Relaxed structures: R-3m RbYS2(0001) on P21/m Zn3Mo2O9(001)

4 cells of RbYS2(0001) on 1 of Zn3Mo2O9(001), with [1-100] along [010]; the film is strained by +1.1% and −4.6% in the plane and +1.2% along its normal. The learned potential PET-MAD placed the film on the substrate, for up to three pairs of terminations. DFT then relaxed up to 6 Å on each side of the interface, with the rest of the substrate held and the rest of the film rigid, and the same atoms of each slab alone.

The interface (12 Mo, 54 O, 12 Rb, 24 S, 12 Y and 18 Zn atoms), relaxed in r2SCAN+rVV10:
132
Lattice="7.0909 0 0 0 7.7214 0 0 0 60.48" pbc="T T F"
O 1.774 5.267 6.711
O 5.31 1.805 6.773
O 5.32 4.227 8.215
Mo 5.317 2.444 8.33
Mo 1.773 5.644 8.349
O 0.24 6.542 8.755
O 3.308 6.542 8.756
Zn 5.317 5.953 8.925
O 6.835 1.854 9.147
O 3.802 1.856 9.153
O 1.773 4.128 9.287
Zn 1.772 2.271 9.391
Zn 3.556 0.105 10.457
Zn 7.076 0.112 10.456
O 5.318 7.033 10.521
O 1.774 0.823 10.65
O 5.316 3.938 11.718
O 0.345 6.164 12.026
O 3.201 6.163 12.024
Zn 5.317 5.869 12.085
O 3.889 1.473 12.211
O 6.748 1.477 12.206
Zn 1.773 1.754 12.351
O 1.773 3.695 12.484
Mo 5.318 2.427 12.641
Mo 1.773 5.428 12.777
O 5.318 5.999 14.011
O 1.773 1.165 14.167
O 5.318 2.796 14.359
O 1.773 5.683 14.515
Mo 5.318 6.253 15.749
Mo 1.773 1.534 15.885
O 5.318 0.266 16.042
Zn 5.318 2.194 16.216
O 0.34 2.492 16.326
O 3.205 2.492 16.326
O 3.886 5.502 16.491
O 6.75 5.502 16.491
Zn 1.773 5.821 16.451
O 1.773 0.023 16.794
O 5.318 3.13 17.926
Zn 0 3.894 17.972
Zn 3.545 3.894 17.972
O 1.773 4.658 18.018
O 5.318 0.044 19.15
Zn 5.318 1.967 19.493
O 0.341 2.286 19.453
O 3.205 2.286 19.453
O 3.886 5.296 19.619
O 6.751 5.296 19.619
Zn 1.773 5.594 19.728
O 1.773 7.522 19.902
Mo 5.318 6.254 20.059
Mo 1.773 1.534 20.196
O 5.318 2.105 21.429
O 1.773 4.992 21.586
O 5.318 6.623 21.777
O 1.773 1.789 21.934
Mo 5.318 2.359 23.167
Mo 1.773 5.361 23.304
O 5.313 4.082 23.582
Zn 5.319 6.029 23.588
O 0.342 6.319 23.747
O 3.204 6.332 23.73
Zn 1.772 1.941 23.828
O 3.89 1.589 23.901
O 6.743 1.6 23.911
O 1.776 3.857 24.26
O 5.33 6.95 25.318
Zn 3.54 0.002 25.395
Zn 7.083 0.011 25.432
O 1.753 0.785 25.406
Zn 5.343 5.587 26.629
O 3.243 6.023 26.738
Zn 1.738 1.995 26.867
O 0.29 6.054 26.909
O 3.813 1.427 26.999
O 6.804 1.444 27.116
O 5.27 3.939 27.469
Mo 1.814 5.425 27.655
Mo 5.272 2.173 27.762
O 1.825 3.631 27.75
O 1.987 6.021 29.246
O 5.12 1.906 29.438
Rb 3.411 0.081 31.178
Rb 3.387 3.921 31.167
S 4.615 5.857 33.343
S 1.101 0.073 33.366
S 4.608 2.003 33.369
S 1.1 3.925 33.363
Y 5.863 0.07 34.805
Y 5.863 3.929 34.808
Y 2.288 1.999 34.868
Y 2.287 5.86 34.857
S 3.524 0.064 36.368
S 7.037 1.999 36.36
S 3.522 3.934 36.37
S 7.04 5.861 36.355
Rb 1.202 0.068 38.698
Rb 4.748 1.999 38.698
Rb 1.202 3.929 38.698
Rb 4.748 5.859 38.698
S 5.914 0.069 41.049
S 2.369 1.999 41.049
S 5.914 3.93 41.049
S 2.369 5.86 41.049
Y 3.567 0.069 42.554
Y 0.021 1.999 42.554
Y 3.567 3.929 42.554
Y 0.021 5.86 42.554
S 1.217 0.068 44.059
S 4.762 1.999 44.059
S 1.217 3.929 44.059
S 4.762 5.859 44.059
Rb 5.93 0.068 46.41
Rb 2.384 1.999 46.41
Rb 5.93 3.929 46.41
Rb 2.384 5.859 46.41
S 3.601 0.069 48.73
S 0.089 1.999 48.73
S 3.601 3.93 48.73
S 0.089 5.86 48.73
Y 4.846 1.996 50.215
Y 4.846 5.857 50.215
Y 1.258 0.065 50.274
Y 1.258 3.926 50.274
S 6.028 0.069 51.727
S 2.502 1.998 51.749
S 6.028 3.929 51.727
S 2.502 5.859 51.749
Rb 3.748 0.067 53.811
Rb 3.748 3.927 53.811

The strained slab of R-3m RbYS2(0001) alone (12 Rb, 24 S and 12 Y atoms), relaxed in r2SCAN+rVV10:
48
Lattice="7.0909 0 0 0 7.7214 0 0 0 35.84" pbc="T T F"
Rb 3.366 0.06 6.703
Rb 3.375 3.922 6.702
S 1.091 0.06 8.727
S 4.623 1.991 8.705
S 1.092 3.922 8.725
S 4.623 5.852 8.706
Y 5.867 0.061 10.192
Y 2.275 1.991 10.247
Y 5.868 3.921 10.191
Y 2.275 5.852 10.248
S 3.524 0.061 11.722
S 7.036 1.992 11.722
S 3.525 3.922 11.721
S 7.036 5.852 11.722
Rb 1.199 0.062 14.065
Rb 4.745 1.992 14.065
Rb 1.199 3.922 14.065
Rb 4.745 5.853 14.065
S 5.911 0.062 16.417
S 2.366 1.993 16.417
S 5.911 3.923 16.417
S 2.366 5.853 16.417
Y 3.564 0.062 17.921
Y 0.018 1.992 17.921
Y 3.564 3.923 17.921
Y 0.018 5.853 17.921
S 1.214 0.062 19.426
S 4.759 1.992 19.426
S 1.214 3.922 19.426
S 4.759 5.853 19.426
Rb 5.927 0.062 21.777
Rb 2.381 1.992 21.777
Rb 5.927 3.922 21.777
Rb 2.381 5.853 21.777
S 3.598 0.062 24.097
S 0.086 1.993 24.098
S 3.598 3.923 24.097
S 0.086 5.853 24.098
Y 1.255 0.059 25.642
Y 4.843 1.99 25.582
Y 1.255 3.92 25.642
Y 4.843 5.85 25.582
S 6.025 0.062 27.094
S 2.499 1.991 27.116
S 6.025 3.923 27.094
S 2.499 5.852 27.116
Rb 3.745 0.06 29.178
Rb 3.745 3.921 29.178

The interface (12 Mo, 54 O, 12 Rb, 24 S, 12 Y and 18 Zn atoms), relaxed in r2SCAN+rVV10:
132
Lattice="7.0909 0 0 0 7.7214 0 0 0 60.48" pbc="T T F"
O 5.316 3.381 7.404
O 1.771 4.559 7.48
Zn 3.543 3.959 7.561
Zn 7.089 3.959 7.562
O 5.312 0.161 8.53
Zn 5.316 2.074 8.835
O 0.332 2.291 8.834
O 3.212 2.291 8.835
O 3.875 5.458 9.046
O 6.758 5.463 9.041
Zn 1.77 5.648 9.083
O 1.772 7.57 9.238
Mo 5.315 6.405 9.473
Mo 1.772 1.564 9.576
O 5.317 2.199 10.801
O 1.774 5.049 10.963
O 5.317 6.798 11.184
O 1.771 1.802 11.31
Mo 5.318 2.426 12.536
Mo 1.773 5.428 12.673
O 5.318 4.16 12.83
Zn 5.318 6.088 13.003
O 0.34 6.386 13.113
O 3.205 6.386 13.113
Zn 1.773 1.994 13.238
O 3.886 1.674 13.278
O 6.75 1.674 13.278
O 1.773 3.917 13.581
O 5.318 7.024 14.713
Zn 0 0.067 14.759
Zn 3.545 0.067 14.759
O 1.773 0.83 14.806
O 5.318 3.938 15.938
O 0.341 6.18 16.241
O 3.205 6.18 16.241
Zn 5.318 5.861 16.281
O 3.886 1.468 16.406
O 6.751 1.468 16.406
Zn 1.773 1.767 16.515
O 1.773 3.695 16.689
Mo 5.318 2.427 16.846
Mo 1.773 5.428 16.983
O 5.318 5.999 18.217
O 1.773 1.165 18.373
O 5.318 2.796 18.564
O 1.773 5.683 18.721
Mo 5.318 6.253 19.954
Mo 1.773 1.534 20.091
O 5.318 0.266 20.248
Zn 5.318 2.194 20.422
O 0.34 2.492 20.532
O 3.205 2.492 20.532
O 3.886 5.502 20.697
O 6.75 5.502 20.697
Zn 1.773 5.821 20.657
O 1.773 0.023 21
O 5.318 3.13 22.132
Zn 0 3.894 22.178
Zn 3.545 3.894 22.178
O 1.773 4.658 22.224
O 5.318 0.044 23.356
O 0.348 2.239 23.575
O 3.223 2.252 23.619
Zn 5.328 1.969 23.708
O 6.743 5.28 23.83
O 3.876 5.283 23.875
Zn 1.766 5.527 23.993
O 1.788 7.467 23.997
Mo 1.777 1.471 24.295
Mo 5.318 6.255 24.256
O 5.387 2.124 25.66
O 1.681 5.059 25.903
O 1.747 1.713 26.029
O 5.356 6.674 25.974
Mo 5.351 2.226 27.416
Mo 1.725 5.327 27.644
Zn 5.222 5.846 27.683
Zn 1.869 1.907 27.917
O 5.294 3.938 27.865
O 3.854 1.496 28.048
O 3.25 6.174 28.029
O 6.862 1.58 28.14
O 0.181 6.101 28.164
O 1.778 3.748 28.448
Rb 6.74 3.859 30.58
Rb 6.639 7.709 30.608
S 0.848 1.914 32.684
S 4.412 3.853 32.694
S 0.844 5.786 32.701
S 4.392 7.71 32.72
Y 2.091 3.852 34.148
Y 5.593 1.923 34.206
Y 5.596 5.779 34.211
Y 2.081 7.71 34.166
S 3.262 1.925 35.7
S 6.839 3.848 35.701
S 3.261 5.777 35.703
S 6.83 7.715 35.708
Rb 0.97 1.921 38.039
Rb 4.515 3.851 38.039
Rb 0.97 5.782 38.039
Rb 4.515 7.712 38.039
S 5.682 1.921 40.391
S 2.136 3.852 40.391
S 5.682 5.782 40.391
S 2.136 7.712 40.391
Y 3.334 1.921 41.895
Y 6.88 3.852 41.895
Y 3.334 5.782 41.895
Y 6.88 7.712 41.895
S 0.984 1.921 43.4
S 4.53 3.851 43.4
S 0.984 5.782 43.4
S 4.53 7.712 43.4
Rb 5.697 1.921 45.751
Rb 2.152 3.851 45.751
Rb 5.697 5.782 45.751
Rb 2.152 7.712 45.751
S 3.402 1.921 48.072
S 6.914 3.852 48.071
S 3.402 5.782 48.072
S 6.914 7.713 48.071
Y 1.068 1.918 49.556
Y 4.571 3.848 49.616
Y 1.068 5.779 49.556
Y 4.571 7.709 49.616
S 5.815 1.92 51.09
S 2.25 3.851 51.068
S 5.815 5.781 51.09
S 2.25 7.712 51.068
Rb 7.061 3.85 53.153
Rb 7.061 7.71 53.153

The interface (12 Mo, 54 O, 12 Rb, 24 S, 12 Y and 18 Zn atoms), relaxed in r2SCAN+rVV10:
132
Lattice="7.0909 0 0 0 7.7214 0 0 0 60.48" pbc="T T F"
O 5.319 0.203 7.455
O 0.253 2.396 7.808
O 3.292 2.394 7.801
O 3.792 5.528 7.806
O 6.844 5.529 7.809
Zn 5.316 2.044 7.987
O 1.771 7.71 8.035
Zn 1.771 5.798 8.148
Mo 5.317 6.35 8.25
Mo 1.773 1.704 8.442
O 5.31 2.271 9.879
O 1.778 5.024 9.906
O 5.315 6.626 9.991
O 1.776 1.819 10.202
Mo 5.319 2.496 11.608
Mo 1.774 5.426 11.618
O 5.325 4.222 11.906
Zn 5.318 6.159 11.886
O 0.344 6.393 12.031
O 3.205 6.393 12.033
Zn 1.773 1.985 12.15
O 3.878 1.727 12.303
O 6.761 1.722 12.295
O 1.773 3.917 12.518
O 5.318 7.024 13.65
Zn 0 0.067 13.696
Zn 3.545 0.067 13.696
O 1.773 0.83 13.743
O 5.318 3.938 14.875
Zn 5.318 5.861 15.217
O 0.341 6.18 15.178
O 3.205 6.18 15.178
O 3.886 1.468 15.343
O 6.751 1.468 15.343
Zn 1.773 1.767 15.452
O 1.773 3.695 15.626
Mo 5.318 2.427 15.783
Mo 1.773 5.428 15.92
O 5.318 5.999 17.153
O 1.773 1.165 17.31
O 5.318 2.796 17.501
O 1.773 5.683 17.658
Mo 5.318 6.253 18.891
Mo 1.773 1.534 19.028
O 5.318 0.266 19.185
Zn 5.318 2.194 19.359
O 0.34 2.492 19.468
O 3.205 2.492 19.468
O 3.886 5.502 19.633
O 6.75 5.502 19.633
Zn 1.773 5.821 19.594
O 1.773 0.023 19.936
O 5.318 3.13 21.069
Zn 0 3.894 21.115
Zn 3.545 3.894 21.115
O 1.773 4.658 21.161
O 5.318 0.044 22.293
Zn 5.318 1.967 22.636
O 0.341 2.286 22.596
O 3.205 2.286 22.596
O 3.886 5.296 22.761
O 6.751 5.296 22.761
Zn 1.773 5.594 22.871
O 1.773 7.522 23.045
Mo 5.318 6.254 23.202
Mo 1.773 1.534 23.338
O 5.325 2.171 24.563
O 1.769 4.893 24.719
O 5.325 6.644 24.913
O 1.769 1.791 25.073
Mo 5.332 2.434 26.291
Mo 1.784 5.281 26.433
O 5.373 4.149 26.626
Zn 5.369 6.07 26.789
O 3.228 6.237 26.851
O 0.372 6.266 26.869
O 3.864 1.742 27.037
O 6.751 1.67 27.042
Zn 1.731 1.91 27.014
O 1.779 3.82 27.435
Zn 3.592 0.083 28.201
Zn 7.076 0.047 28.395
O 5.323 7.135 28.391
O 1.787 0.613 28.484
Rb 2.405 2.503 30.53
Rb 2.454 6.135 30.592
S 3.683 0.46 32.581
S 0.144 2.391 32.632
S 0.152 6.242 32.617
S 3.692 4.312 32.672
Y 1.347 0.457 34.12
Y 4.927 2.377 34.093
Y 4.926 6.253 34.089
Y 1.339 4.313 34.16
S 6.109 0.452 35.626
S 2.582 2.375 35.633
S 6.099 4.318 35.632
S 2.583 6.256 35.629
Rb 3.811 0.454 37.969
Rb 0.266 2.385 37.969
Rb 3.811 4.315 37.969
Rb 0.266 6.245 37.969
S 1.432 0.455 40.32
S 4.978 2.385 40.32
S 1.432 4.315 40.32
S 4.978 6.246 40.32
Y 6.175 0.454 41.825
Y 2.63 2.385 41.825
Y 6.175 4.315 41.825
Y 2.63 6.245 41.825
S 3.826 0.454 43.33
S 0.28 2.385 43.33
S 3.826 4.315 43.33
S 0.28 6.245 43.33
Rb 1.448 0.454 45.681
Rb 4.993 2.385 45.681
Rb 1.448 4.315 45.681
Rb 4.993 6.245 45.681
S 6.244 0.455 48.001
S 2.664 2.385 48.001
S 6.244 4.315 48.001
S 2.664 6.246 48.001
Y 3.909 0.452 49.486
Y 0.322 2.382 49.545
Y 3.909 4.312 49.486
Y 0.322 6.242 49.545
S 1.566 0.454 51.019
S 5.091 2.385 50.997
S 1.566 4.314 51.019
S 5.091 6.245 50.997
Rb 2.812 2.383 53.082
Rb 2.812 6.244 53.082
